Relaxed structures from a DFT study of interstitial H near the interface of Si4O5N2 on Si(001)

They can include metastable forms and reference structures, such as a clean host or a free molecule. Learned potentials proposed many of the starting structures, and made any amorphous part.

A periodic cell (H7N22O54Si154, charge -1), relaxed in r2SCAN:
237
Lattice="11.5491 0 0 0 11.5491 0 -0.5436 -0.5228 28.8671" pbc="T T T"
O 10.938 7.293 0.184
O 3.31 11.334 0.345
O 0.403 11.352 0.317
Si 10.31 11.421 0.518
Si 9.3 3.858 0.567
Si 4.673 7.345 0.569
Si 4.961 11.304 0.616
Si 2.192 3.579 0.66
Si 5.218 3.47 0.834
Si 9.496 7.456 1.028
Si 2.386 7.606 1.099
Si 1.856 11.346 1.142
O 5.892 8.09 1.523
Si 9.565 1.8 1.816
Si 1.795 5.541 2.04
Si 5.462 5.476 2.016
Si 9.57 9.583 1.986
Si 5.482 1.569 2.076
Si 5.624 9.593 2.137
Si 1.855 1.833 2.232
Si 9.356 5.519 2.244
Si 1.821 9.424 2.407
Si 7.573 1.735 3.253
Si 11.366 1.862 3.41
Si 11.397 5.547 3.428
Si 7.36 5.593 3.436
Si 7.615 9.638 3.388
Si 3.663 5.5 3.51
Si 11.35 9.462 3.537
Si 3.722 1.715 3.62
Si 3.775 9.48 3.644
Si 7.506 3.649 4.746
Si 7.51 7.599 4.711
Si 7.587 -0.068 4.8
Si 11.358 7.489 4.814
Si 11.374 11.452 4.79
Si 3.7 3.657 4.933
Si 11.382 3.697 4.868
Si 3.707 7.468 4.851
Si 3.701 11.379 4.974
Si 9.413 7.523 6.142
Si 9.48 -0.104 6.186
Si 1.75 3.66 6.245
Si 5.649 3.658 6.223
Si 9.419 3.687 6.172
Si 1.749 7.516 6.175
Si 5.642 7.542 6.179
Si 1.721 11.408 6.206
Si 5.672 11.416 6.212
Si 9.426 5.619 7.545
Si 1.722 9.463 7.517
Si 5.623 9.471 7.544
Si 9.449 9.476 7.504
Si 1.742 1.745 7.596
Si 5.633 1.751 7.594
Si 9.46 1.782 7.579
Si 1.752 5.614 7.574
Si 5.654 5.617 7.553
Si 3.687 1.741 8.92
Si 7.54 1.748 8.949
Si 3.703 5.624 8.915
Si 11.363 5.621 8.925
Si 3.654 9.488 8.865
Si 7.542 9.481 8.906
Si 11.368 9.479 8.892
Si -0.169 1.754 8.951
Si 7.538 5.621 8.951
Si -0.17 -0.176 10.314
Si 3.662 -0.178 10.284
Si 7.526 -0.171 10.323
Si -0.164 3.679 10.285
Si 3.688 3.668 10.26
Si 7.525 3.673 10.279
Si -0.168 7.581 10.266
Si 3.664 7.59 10.252
Si 7.536 7.576 10.28
Si 9.445 3.634 11.613
Si 1.775 3.651 11.636
Si 5.599 3.679 11.631
Si 9.468 7.602 11.627
Si 5.585 7.655 11.61
Si 1.766 -0.179 11.69
Si 5.566 -0.168 11.665
Si 9.459 -0.166 11.684
Si 1.75 7.556 11.653
Si 9.484 5.606 12.838
Si 5.537 5.69 12.849
Si 5.561 1.752 13.02
Si 1.754 5.582 12.962
Si 1.745 1.749 13.062
Si 9.443 1.753 13.056
Si 1.802 9.456 13.084
Si 5.614 9.517 13.115
Si 9.449 9.487 13.079
Si 7.518 5.769 14.041
Si -0.215 5.436 14.252
Si 3.692 5.67 14.312
Si -0.187 1.705 14.445
Si 7.479 1.72 14.385
Si 3.671 1.808 14.442
Si -0.154 9.415 14.406
Si 3.71 9.456 14.533
Si 7.554 9.62 14.52
Si 7.324 3.855 15.29
Si -0.132 7.359 15.536
Si 7.525 7.542 15.592
Si -0.191 -0.239 15.817
Si 3.728 -0.105 15.825
Si -0.271 3.611 15.84
Si 3.604 3.805 15.752
Si 3.727 7.47 15.878
Si 7.612 -0.018 16.065
Si 9.058 3.856 16.757
Si 5.616 4.443 16.802
Si 9.478 7.079 16.784
Si 1.677 6.878 16.937
Si 1.739 0.173 17.035
H 1.725 1.672 17.047
Si 5.773 6.796 16.951
Si 1.694 4.37 17.071
Si 5.569 -0.045 17.324
N 9.273 5.425 17.424
Si 9.67 -0.041 17.483
O 8.291 2.758 17.789
O 1.361 7.843 18.238
O 5.348 10.109 18.227
N 5.637 1.343 18.441
O 6.031 3.953 18.352
N 9.754 7.632 18.424
O 10.229 1.121 18.536
O 6.269 6.976 18.512
O 9.46 10.233 18.469
Si 6.889 2.598 18.616
O 1.966 3.71 18.559
Si 9.677 6.005 18.962
Si 1.828 -0.054 19.371
Si 9.367 8.935 19.431
O 11.11 5.441 19.472
N 3.544 -0.104 19.627
O 3.397 8.667 19.581
Si 4.412 9.939 19.57
Si 1.787 8.373 19.7
Si 4.524 1.322 19.805
Si 7.114 7.064 19.897
Si 10.848 1.325 20.044
N 1.026 1.487 19.961
Si 1.903 3.04 20.04
N 7.778 8.667 20.022
O 7.39 2.321 20.12
N 8.458 5.924 20.135
N 1.164 9.99 20.059
N 3.466 2.529 20.577
O 1.331 7.101 20.688
O 7.539 -0.299 20.811
Si 0.416 5.702 20.835
O 10.352 9.025 20.771
O 5.396 9.706 20.831
O 10.576 -0.008 20.907
O 10.128 2.504 20.903
H 6.114 6.84 20.941
O 1.299 4.293 20.982
Si 7.003 9.746 21.086
Si 7.033 1.187 21.248
Si -0.125 10.197 21.187
N 5.351 1.165 21.357
Si 8.983 5.653 21.748
N 10.716 5.877 22.038
H 2.884 0.527 22.087
Si 3.86 1.62 22.085
O 8.599 4.158 22.231
Si 9.237 2.679 22.277
O 7.985 1.651 22.467
O 8.07 6.71 22.567
O 7.318 9.284 22.617
O 0.519 10.393 22.668
O 5.634 7.462 23.392
Si 7.221 7.836 23.351
O 10.165 2.457 23.57
O 3.918 2.058 23.652
Si 10.924 6.178 23.731
H 1.138 4.674 23.767
O 10.762 7.762 24.073
Si 0.995 10.899 24.166
N 0.829 5.482 24.293
O 3.227 8.116 24.322
O 2.51 -0.073 24.35
H 7.012 4.423 24.417
O 9.607 5.55 24.467
O 0.056 0.577 24.63
Si 4.698 7.543 24.716
Si 3.588 1.017 24.91
Si 10.481 1.684 24.956
N 7.825 7.775 24.95
N 0.859 9.488 25.107
N 7.079 4.999 25.244
O 4.948 0.267 25.356
O 4.589 6.061 25.393
Si 8.368 6.11 25.36
Si 10.892 8.764 25.352
O 9.785 9.932 25.444
Si 2.189 8.519 25.529
O 9.205 0.933 25.61
Si 1.354 5.551 25.946
N 5.359 8.632 25.869
O 10.986 2.806 25.988
N 7.27 10.569 26.039
Si 7.037 8.85 26.074
O 3.058 1.878 26.171
O 2.415 4.356 26.229
Si 5.691 5.197 26.242
O 1.805 7.084 26.178
Si 8.895 11.027 26.261
Si 5.924 -0.05 26.639
O 2.939 9.453 26.594
O 10.885 7.924 26.727
N 5.088 3.67 26.755
Si 3.392 3.276 26.959
N 0.023 5.268 27.015
N 8.873 6.183 26.975
Si 4.402 9.158 27.202
O 6.475 1.332 27.282
Si -0.38 3.632 27.362
Si 10.475 6.522 27.448
O 6.279 6.05 27.523
O 7.451 8.402 27.584
O 9.233 11.023 27.85
Si 6.077 2.785 27.916
N 5.066 10.619 27.854
Si 7.636 6.823 28
O 0.731 2.818 28.197
O 3.684 5.777 28.189
O 7.464 3.443 28.433
O 9.92 3.634 28.356
O 4.242 8.099 28.35
H 3.444 4.931 28.592
H 1.3 7.292 28.607
N 3.189 3.083 28.709

A periodic cell (H7N22O54Si154, charge -1), relaxed in r2SCAN:
237
Lattice="11.5491 0 0 0 11.5491 0 -0.5436 -0.5228 28.8671" pbc="T T T"
O 10.901 7.306 0.161
H 4.454 3.959 0.25
O 0.412 11.342 0.289
O 3.32 11.335 0.334
Si 9.076 3.818 0.503
Si 10.315 11.435 0.516
Si 2.166 3.567 0.612
Si 4.965 11.299 0.621
O 5.179 5.997 0.67
Si 4.592 7.511 0.682
Si 9.463 7.432 1.022
Si 2.29 7.569 1.039
Si 1.856 11.359 1.12
Si 6.531 3.369 1.255
Si 9.587 1.814 1.801
O 5.61 8.115 1.801
Si 1.785 5.506 2.027
Si 9.562 9.578 1.963
Si 5.605 1.491 2.122
Si 5.578 5.267 2.125
Si 1.873 1.843 2.215
Si 9.341 5.474 2.205
Si 5.571 9.695 2.292
Si 1.836 9.424 2.378
Si 7.661 1.647 3.301
Si 11.386 1.844 3.392
Si 11.38 5.552 3.405
Si 7.649 9.666 3.423
Si 3.664 5.52 3.498
Si 7.445 5.686 3.508
Si 11.355 9.45 3.516
Si 3.768 1.765 3.568
Si 3.717 9.559 3.731
Si 7.532 3.641 4.721
Si 11.397 3.694 4.842
Si 11.378 7.487 4.808
Si 7.559 7.658 4.779
Si 11.409 11.447 4.785
Si 7.664 -0.085 4.892
Si 3.725 3.674 4.927
Si 3.735 7.496 4.859
Si 3.705 -0.076 5.003
Si 1.73 -0.11 6.228
Si 1.76 3.679 6.228
Si 5.683 3.667 6.212
Si 9.44 3.692 6.161
Si 1.768 7.528 6.174
Si 5.665 7.562 6.199
Si 9.464 7.551 6.181
Si 5.697 11.422 6.225
Si 9.554 11.419 6.239
Si 9.45 5.622 7.546
Si 1.753 9.477 7.52
Si 1.75 1.777 7.605
Si 5.651 1.765 7.595
Si 9.487 1.791 7.58
Si 1.771 5.625 7.571
Si 5.674 5.622 7.552
Si 5.633 9.486 7.563
Si 9.508 9.476 7.56
Si 3.702 1.756 8.92
Si 7.562 1.758 8.945
Si -0.165 5.629 8.928
Si 3.721 5.632 8.914
Si -0.13 9.485 8.925
Si 3.672 9.497 8.882
Si 7.566 9.491 8.914
Si -0.153 1.779 8.963
Si 7.559 5.63 8.95
Si -0.144 -0.157 10.323
Si 3.675 -0.163 10.288
Si 7.544 -0.159 10.325
Si -0.147 3.696 10.298
Si 3.703 3.679 10.262
Si 7.541 3.682 10.278
Si -0.137 7.582 10.281
Si 3.68 7.594 10.258
Si 7.553 7.583 10.282
Si 9.458 3.646 11.617
Si 1.792 3.661 11.643
Si 5.615 3.687 11.632
Si 9.487 7.61 11.626
Si 5.602 7.661 11.612
Si 1.786 -0.164 11.7
Si 5.58 -0.157 11.664
Si 9.477 -0.153 11.684
Si 1.773 7.556 11.667
Si 9.498 5.617 12.841
Si 5.55 5.697 12.852
Si 5.572 1.76 13.021
Si 1.773 5.586 12.973
Si 1.76 1.761 13.07
Si 9.457 1.764 13.057
Si 1.817 9.464 13.085
Si 5.626 9.527 13.112
Si 9.463 9.497 13.076
Si 7.531 5.777 14.041
Si -0.202 5.442 14.254
Si 3.707 5.674 14.319
Si -0.174 1.714 14.447
Si 7.49 1.727 14.382
Si 3.684 1.816 14.448
Si -0.142 9.424 14.404
Si 3.723 9.463 14.532
Si 7.566 9.629 14.514
Si 7.332 3.862 15.285
Si -0.123 7.368 15.534
Si 7.532 7.553 15.588
Si -0.185 -0.232 15.816
Si 3.733 -0.1 15.825
Si -0.26 3.618 15.841
Si 3.616 3.811 15.759
Si 3.733 7.479 15.878
Si 7.621 -0.011 16.061
Si 9.067 3.862 16.748
Si 5.627 4.45 16.802
Si 9.484 7.088 16.776
Si 5.777 6.803 16.941
Si 1.682 6.888 16.939
Si 1.742 0.171 17.038
H 1.733 1.67 17.058
Si 1.702 4.378 17.074
Si 5.576 -0.04 17.316
N 9.278 5.433 17.41
Si 9.674 -0.035 17.481
O 8.301 2.764 17.781
O 1.358 7.857 18.238
O 5.354 10.114 18.22
N 5.642 1.351 18.429
O 6.044 3.961 18.352
N 9.758 7.636 18.419
O 10.232 1.127 18.535
O 6.267 6.984 18.501
O 9.462 10.238 18.465
Si 6.899 2.601 18.608
O 1.972 3.713 18.56
Si 9.679 6.007 18.949
Si 1.828 -0.053 19.377
Si 9.366 8.938 19.425
O 11.113 5.44 19.455
N 3.547 -0.099 19.616
O 3.396 8.673 19.575
Si 4.413 9.943 19.56
Si 1.786 8.379 19.702
Si 4.528 1.326 19.791
Si 7.113 7.062 19.884
Si 10.85 1.33 20.043
N 1.028 1.489 19.963
Si 1.906 3.041 20.04
N 7.778 8.664 20.014
O 7.404 2.312 20.109
N 8.453 5.917 20.114
N 1.168 9.994 20.081
N 3.469 2.525 20.575
O 1.331 7.101 20.684
O 7.547 -0.306 20.806
Si 0.413 5.703 20.821
O 10.347 9.027 20.767
O 5.395 9.707 20.822
O 10.571 -0.005 20.899
O 10.137 2.506 20.91
H 6.11 6.835 20.924
O 1.297 4.296 20.978
Si 7 9.742 21.077
Si 7.041 1.181 21.236
Si -0.137 10.2 21.195
N 5.36 1.161 21.338
Si 8.972 5.647 21.727
N 10.703 5.884 22.012
H 2.896 0.507 22.074
Si 3.869 1.601 22.072
O 8.594 4.153 22.22
Si 9.238 2.676 22.28
O 7.986 1.646 22.46
O 8.051 6.702 22.539
O 7.301 9.274 22.608
O 0.466 10.398 22.693
Si 7.197 7.82 23.328
O 5.605 7.45 23.362
O 3.939 2.027 23.64
O 10.151 2.456 23.584
H 1.113 4.675 23.739
Si 10.903 6.186 23.702
O 10.753 7.769 24.055
Si 0.945 10.906 24.188
O 2.46 -0.066 24.335
H 7.045 4.385 24.328
N 0.794 5.475 24.27
O 3.193 8.108 24.329
O 9.594 5.55 24.433
O 0.012 0.579 24.684
Si 4.67 7.523 24.686
Si 3.551 1.006 24.895
N 7.802 7.752 24.925
Si 10.416 1.681 24.983
N 7.062 4.982 25.141
N 0.839 9.489 25.133
Si 8.348 6.088 25.324
Si 10.866 8.755 25.349
O 4.858 0.184 25.373
O 4.564 6.041 25.367
O 9.752 9.913 25.445
Si 2.155 8.495 25.541
O 9.128 0.902 25.575
N 5.341 8.612 25.832
Si 1.289 5.53 25.925
N 7.234 10.539 26.034
O 3.012 1.917 26.108
O 10.833 2.801 26.052
Si 7.022 8.821 26.051
O 2.434 4.43 26.198
Si 5.699 5.159 26.158
O 1.761 7.057 26.178
Si 8.857 11.01 26.261
Si 5.865 -0.118 26.633
O 10.86 7.896 26.709
O 2.915 9.349 26.67
N 5.053 3.687 26.763
Si 3.36 3.303 26.914
N 8.85 6.156 26.94
N -0.014 5.236 27.02
Si 4.411 9.067 27.191
O 6.332 1.281 27.263
Si -0.479 3.615 27.433
O 6.271 6.034 27.414
Si 10.441 6.497 27.432
O 7.428 8.37 27.562
Si 6.141 2.8 27.835
O 9.218 11.02 27.845
O 7.652 3.418 27.91
N 5.068 10.503 27.876
Si 7.611 6.784 27.961
O 0.677 2.766 28.176
O 4.333 7.832 28.211
O 9.936 3.695 28.549
H 1.244 7.281 28.54
N 3.093 3.138 28.599

A periodic cell (H7N22O54Si154, net moment 1 μB), relaxed in r2SCAN:
237
Lattice="11.5491 0 0 0 11.5491 0 -0.5436 -0.5228 28.8671" pbc="T T T"
O 10.901 7.294 0.161
O 0.405 11.341 0.306
O 3.318 11.293 0.346
Si 4.361 7.593 0.445
Si 10.309 11.419 0.505
Si 9.319 3.854 0.561
Si 4.971 11.255 0.611
Si 2.2 3.577 0.655
Si 5.253 3.413 0.82
Si 9.465 7.455 1.01
Si 2.149 7.652 1.052
Si 1.855 11.353 1.129
O 5.524 7.912 1.568
Si 9.568 1.791 1.807
Si 1.788 5.543 2.027
Si 9.559 9.573 1.972
Si 5.495 1.519 2.087
Si 1.852 1.836 2.223
Si 9.393 5.514 2.233
Si 5.554 9.487 2.157
Si 5.587 5.189 2.304
Si 1.786 9.456 2.431
Si 7.588 1.695 3.258
Si 11.362 1.853 3.406
Si 11.41 5.543 3.445
Si 7.591 9.554 3.355
Si 3.646 5.541 3.521
Si 3.72 1.719 3.611
Si 7.495 5.529 3.557
Si 11.315 9.459 3.552
Si 3.738 9.491 3.678
Si 7.55 3.566 4.807
Si 11.361 7.484 4.827
Si 7.527 7.572 4.754
Si 7.561 11.417 4.775
Si 11.358 11.449 4.797
Si 3.7 3.663 4.923
Si 11.391 3.68 4.875
Si 3.705 7.485 4.884
Si 3.679 11.397 4.987
Si 5.651 3.647 6.224
Si 9.454 3.641 6.216
Si 1.743 7.508 6.196
Si 5.645 7.527 6.2
Si 9.43 7.503 6.173
Si 1.701 11.402 6.218
Si 5.662 11.399 6.209
Si 9.457 11.41 6.179
Si 1.755 3.649 6.253
Si 1.721 9.457 7.531
Si 9.454 9.46 7.521
Si 1.739 1.735 7.607
Si 5.629 1.737 7.592
Si 9.465 1.735 7.598
Si 1.751 5.6 7.586
Si 5.655 5.598 7.565
Si 9.432 5.592 7.563
Si 5.622 9.462 7.554
Si 3.687 1.726 8.925
Si 3.703 5.61 8.924
Si 11.366 5.604 8.94
Si 3.655 9.477 8.874
Si 7.542 9.471 8.914
Si 11.371 9.468 8.907
Si -0.166 1.726 8.967
Si 7.536 1.734 8.951
Si 7.54 5.607 8.961
Si 7.525 -0.181 10.329
Si -0.167 3.659 10.292
Si 3.688 3.653 10.264
Si 7.523 3.658 10.284
Si -0.166 7.567 10.276
Si 3.664 7.577 10.258
Si 7.535 7.565 10.286
Si -0.162 11.355 10.333
Si 3.664 11.359 10.292
Si 1.774 3.636 11.64
Si 9.443 3.622 11.617
Si 5.598 3.667 11.636
Si 5.585 7.645 11.615
Si 9.468 7.592 11.632
Si 1.773 -0.192 11.703
Si 5.567 -0.178 11.671
Si 9.459 -0.174 11.69
Si 1.752 7.544 11.661
Si 9.483 5.596 12.84
Si 5.536 5.68 12.851
Si 5.563 1.743 13.024
Si 1.756 5.569 12.964
Si 1.748 1.739 13.069
Si 9.444 1.744 13.061
Si 1.808 9.443 13.092
Si 5.616 9.508 13.12
Si 9.449 9.479 13.083
Si 7.517 5.761 14.042
Si -0.215 5.426 14.251
Si 3.692 5.661 14.313
Si -0.185 1.698 14.447
Si 7.48 1.714 14.387
Si 3.675 1.801 14.446
Si -0.152 9.408 14.406
Si 3.715 9.447 14.538
Si 7.555 9.614 14.522
Si 7.325 3.849 15.291
Si -0.13 7.352 15.532
Si 7.525 7.536 15.591
Si -0.186 -0.247 15.815
Si 3.734 -0.11 15.827
Si -0.27 3.604 15.841
Si 3.607 3.798 15.754
Si 3.729 7.462 15.879
Si 7.617 -0.022 16.065
Si 9.06 3.852 16.756
Si 5.618 4.438 16.803
Si 9.48 7.076 16.779
Si 1.678 6.873 16.934
Si 1.744 0.172 17.031
H 1.729 1.671 17.036
Si 5.774 6.791 16.951
Si 1.695 4.367 17.068
Si 5.576 -0.047 17.325
N 9.276 5.422 17.419
Si 9.676 -0.042 17.478
O 8.295 2.755 17.788
O 1.362 7.841 18.233
O 5.353 10.107 18.225
N 5.644 1.34 18.443
O 6.033 3.952 18.353
N 9.759 7.631 18.418
O 10.236 1.125 18.525
O 6.271 6.973 18.51
O 9.467 10.235 18.466
Si 6.893 2.598 18.617
O 1.968 3.71 18.556
Si 9.684 6.004 18.954
Si 1.834 -0.052 19.366
Si 9.373 8.935 19.424
O 11.115 5.438 19.465
N 3.549 -0.103 19.628
O 3.4 8.667 19.576
Si 4.415 9.938 19.567
Si 1.791 8.374 19.692
Si 4.53 1.321 19.804
Si 7.12 7.065 19.891
Si 10.852 1.329 20.033
N 1.031 1.489 19.958
Si 1.909 3.041 20.035
N 7.784 8.668 20.015
O 7.394 2.327 20.122
N 8.467 5.927 20.131
N 1.167 9.992 20.05
N 3.472 2.531 20.573
O 1.337 7.103 20.684
O 7.542 -0.295 20.804
Si 0.426 5.702 20.822
O 10.357 9.026 20.767
O 5.399 9.705 20.828
O 10.573 -0.005 20.893
O 10.133 2.508 20.895
H 6.127 6.84 20.941
O 1.311 4.297 20.98
Si 7.006 9.75 21.073
Si 7.037 1.19 21.246
Si -0.123 10.204 21.173
N 5.356 1.168 21.36
Si 8.995 5.652 21.738
N 10.73 5.874 22.033
H 2.892 0.536 22.095
Si 3.865 1.631 22.08
O 8.605 4.162 22.231
Si 9.242 2.681 22.266
O 7.993 1.652 22.465
O 8.088 6.705 22.572
O 7.32 9.287 22.607
O 0.527 10.42 22.652
Si 7.224 7.837 23.327
O 5.636 7.451 23.365
O 3.915 2.088 23.647
O 10.167 2.469 23.564
H 1.297 4.846 23.721
Si 10.935 6.194 23.717
O 10.735 7.781 24.041
Si 0.991 10.922 24.148
N 0.854 5.539 24.311
O 3.212 8.105 24.298
O 2.5 -0.035 24.359
H 7.045 4.414 24.369
O 9.637 5.556 24.477
O 0.045 0.584 24.634
Si 4.695 7.553 24.679
Si 3.574 1.063 24.907
Si 10.482 1.703 24.947
N 7.818 7.782 24.934
N 0.843 9.495 25.074
N 7.09 5 25.191
Si 8.373 6.12 25.329
Si 10.874 8.778 25.318
O 4.936 0.319 25.376
O 4.589 6.081 25.385
O 9.774 9.949 25.427
Si 2.18 8.547 25.494
O 9.209 0.961 25.622
N 5.357 8.681 25.802
O 11 2.826 25.977
Si 1.363 5.604 25.962
Si 7.039 8.873 26.042
N 7.271 10.595 26.025
O 3.042 1.945 26.16
Si 5.713 5.203 26.189
O 1.843 7.133 26.234
Si 8.899 11.049 26.249
O 2.46 4.462 26.317
O 2.932 9.558 26.495
Si 5.944 -0.007 26.626
O 10.874 7.93 26.693
N 5.103 3.695 26.753
Si 3.409 3.317 26.974
N 0.023 5.293 27.01
N 8.86 6.189 26.954
Si 4.392 9.264 27.085
O 6.516 1.363 27.274
Si -0.366 3.649 27.346
Si 10.455 6.535 27.421
O 6.279 6.078 27.453
O 7.432 8.421 27.561
N 5.073 10.653 27.837
O 9.233 11.021 27.841
Si 6.108 2.815 27.895
Si 7.62 6.837 27.961
O 0.771 2.852 28.17
O 4.179 8.16 28.201
O 7.479 3.485 28.434
O 9.947 3.623 28.359
O 3.953 5.665 28.529
H 1.083 7.366 28.563
N 3.216 3.099 28.736
H 3.454 4.902 28.858

A periodic cell (H7N22O54Si154, net moment 1 μB), relaxed in r2SCAN:
237
Lattice="11.5491 0 0 0 11.5491 0 -0.5436 -0.5228 28.8671" pbc="T T T"
H 4.181 4.653 0.072
O 10.939 7.271 0.146
O 0.404 11.349 0.296
O 3.315 11.32 0.321
Si 9.251 3.846 0.506
Si 10.309 11.424 0.503
Si 2.175 3.602 0.611
Si 4.952 11.227 0.625
O 5.176 5.988 0.671
Si 4.587 7.513 0.681
Si 9.497 7.439 0.993
Si 2.281 7.583 1.019
Si 1.854 11.357 1.116
Si 5.927 3.26 1.195
Si 9.555 1.8 1.788
O 5.577 8.06 1.852
Si 1.766 5.528 2.027
Si 9.569 9.573 1.955
Si 5.534 1.342 2.226
Si 1.877 1.85 2.196
Si 5.532 5.285 2.168
Si 9.341 5.502 2.204
Si 5.555 9.654 2.303
Si 1.831 9.427 2.377
Si 7.631 1.678 3.3
Si 11.375 1.868 3.377
Si 11.372 5.552 3.419
Si 7.644 9.655 3.407
Si 3.625 5.543 3.526
Si 7.436 5.655 3.5
Si 11.351 9.453 3.514
Si 3.703 1.731 3.634
Si 3.699 9.562 3.744
Si 7.513 3.64 4.743
Si 11.357 7.494 4.812
Si 7.533 7.645 4.764
Si 11.387 11.455 4.771
Si 7.639 -0.087 4.87
Si 3.706 3.678 4.938
Si 11.384 3.694 4.851
Si 3.705 7.507 4.883
Si 3.661 11.447 5.054
Si 1.744 3.677 6.242
Si 5.661 3.669 6.226
Si 9.428 3.689 6.171
Si 1.738 7.528 6.189
Si 9.438 7.543 6.176
Si 5.647 7.558 6.202
Si 5.681 11.419 6.228
Si 9.527 11.424 6.225
Si 1.683 11.431 6.252
Si 1.716 9.471 7.539
Si 9.482 9.476 7.55
Si 1.73 1.775 7.617
Si 5.637 1.761 7.6
Si 9.471 1.786 7.583
Si 1.751 5.623 7.583
Si 5.658 5.624 7.562
Si 9.434 5.621 7.551
Si 5.622 9.483 7.566
Si 3.687 1.751 8.924
Si 7.547 1.755 8.95
Si 3.705 5.63 8.921
Si 11.366 5.627 8.938
Si -0.165 9.481 8.934
Si 3.653 9.495 8.88
Si 7.55 9.489 8.918
Si 11.377 1.776 8.972
Si 7.545 5.627 8.957
Si -0.163 -0.16 10.329
Si 3.662 -0.168 10.29
Si 7.531 -0.161 10.329
Si -0.164 3.693 10.306
Si 3.691 3.675 10.265
Si 7.529 3.679 10.282
Si -0.159 7.579 10.29
Si 3.666 7.594 10.26
Si 7.541 7.581 10.287
Si 9.443 3.643 11.624
Si 1.78 3.657 11.645
Si 5.603 3.684 11.634
Si 9.47 7.606 11.638
Si 5.589 7.66 11.614
Si 1.772 -0.168 11.701
Si 5.568 -0.16 11.666
Si 9.462 -0.155 11.691
Si 1.759 7.555 11.669
Si 9.484 5.612 12.849
Si 5.54 5.695 12.852
Si 5.563 1.757 13.022
Si 1.761 5.584 12.973
Si 1.751 1.757 13.072
Si 9.446 1.761 13.065
Si 1.808 9.463 13.087
Si 5.617 9.525 13.115
Si 9.452 9.495 13.083
Si 7.518 5.774 14.047
Si -0.211 5.436 14.256
Si 3.698 5.671 14.317
Si 7.479 1.724 14.386
Si 3.677 1.813 14.448
Si -0.149 9.421 14.405
Si -0.182 1.71 14.45
Si 3.715 9.462 14.534
Si 7.555 9.629 14.519
Si 7.322 3.857 15.289
Si -0.128 7.364 15.531
Si 7.523 7.552 15.59
Si -0.185 -0.237 15.817
Si 3.734 -0.1 15.827
Si -0.266 3.613 15.846
Si 3.61 3.808 15.758
Si 3.728 7.475 15.875
Si 7.616 -0.012 16.065
Si 9.06 3.857 16.75
Si 5.62 4.448 16.806
Si 9.479 7.088 16.772
Si 5.771 6.801 16.944
Si 1.679 6.884 16.934
Si 1.744 0.173 17.036
H 1.729 1.672 17.05
Si 1.7 4.374 17.075
Si 5.575 -0.038 17.325
N 9.272 5.432 17.402
Si 9.675 -0.04 17.48
O 8.297 2.764 17.79
O 1.361 7.859 18.227
O 5.356 10.114 18.225
N 5.642 1.348 18.444
O 6.037 3.96 18.356
N 9.76 7.633 18.415
O 10.237 1.119 18.534
O 6.26 6.985 18.504
O 9.463 10.235 18.466
Si 6.895 2.604 18.618
O 1.983 3.709 18.56
Si 9.682 6.003 18.939
Si 1.835 -0.054 19.372
O 11.117 5.433 19.439
Si 9.373 8.934 19.423
N 3.551 -0.102 19.63
O 3.403 8.669 19.573
Si 4.418 9.94 19.565
Si 1.793 8.378 19.691
Si 4.531 1.323 19.807
Si 7.115 7.061 19.881
Si 10.857 1.324 20.039
N 1.036 1.487 19.96
Si 1.912 3.039 20.04
N 7.785 8.661 20.015
O 7.395 2.322 20.122
N 8.456 5.912 20.107
N 1.172 9.992 20.067
N 3.473 2.525 20.59
O 1.338 7.099 20.671
O 7.547 -0.303 20.805
Si 0.423 5.702 20.8
O 10.354 9.025 20.766
O 5.401 9.702 20.827
O 10.587 -0.004 20.912
O 10.137 2.505 20.894
H 6.123 6.831 20.93
O 1.302 4.296 20.975
Si 7.007 9.743 21.073
Si 7.04 1.182 21.244
Si -0.123 10.195 21.187
N 5.359 1.158 21.36
Si 8.984 5.64 21.712
N 10.713 5.888 21.991
H 2.889 0.522 22.1
Si 3.87 1.609 22.09
O 8.61 4.152 22.224
Si 9.245 2.671 22.264
O 7.994 1.645 22.464
O 8.078 6.693 22.545
O 7.32 9.276 22.607
O 0.507 10.376 22.682
Si 7.226 7.82 23.316
O 5.636 7.44 23.361
O 10.175 2.442 23.558
O 3.943 2.03 23.669
H 1.194 4.754 23.664
Si 10.925 6.202 23.67
O 10.76 7.783 24.03
N 0.828 5.508 24.231
Si 0.984 10.886 24.172
H 7.07 4.398 24.31
O 3.23 8.103 24.33
O 2.495 -0.081 24.367
O 9.641 5.55 24.433
O 0.041 0.554 24.656
Si 4.707 7.517 24.683
Si 3.578 1 24.918
Si 10.456 1.663 24.944
N 7.832 7.748 24.918
N 7.112 4.959 25.149
N 0.872 9.474 25.128
Si 8.388 6.087 25.308
Si 10.896 8.748 25.335
O 4.898 0.2 25.4
O 4.612 6.034 25.371
Si 2.192 8.488 25.539
O 9.783 9.907 25.455
O 9.169 0.908 25.575
N 5.376 8.606 25.832
Si 1.337 5.535 25.873
O 10.918 2.781 26.002
Si 7.058 8.822 26.04
N 7.262 10.543 26.036
O 2.48 4.415 26.098
O 3.059 1.89 26.172
Si 5.749 5.155 26.157
O 1.818 7.047 26.183
Si 8.886 11.012 26.249
Si 5.901 -0.116 26.653
O 10.9 7.871 26.687
O 2.95 9.337 26.677
N 5.092 3.689 26.781
Si 3.388 3.323 26.882
N 8.889 6.139 26.929
N 0.051 5.22 26.99
Si 4.448 9.059 27.187
O 6.385 1.28 27.305
Si -0.388 3.592 27.369
O 6.311 6.023 27.423
Si 10.486 6.473 27.41
O 7.47 8.368 27.55
O 9.226 11.03 27.838
Si 6.107 2.775 27.892
Si 7.654 6.782 27.942
N 5.094 10.497 27.889
O 0.695 2.711 28.185
O 7.572 3.431 28.167
O 4.385 7.833 28.226
O 9.983 3.7 28.444
H 1.247 7.3 28.518
N 3.095 3.339 28.588
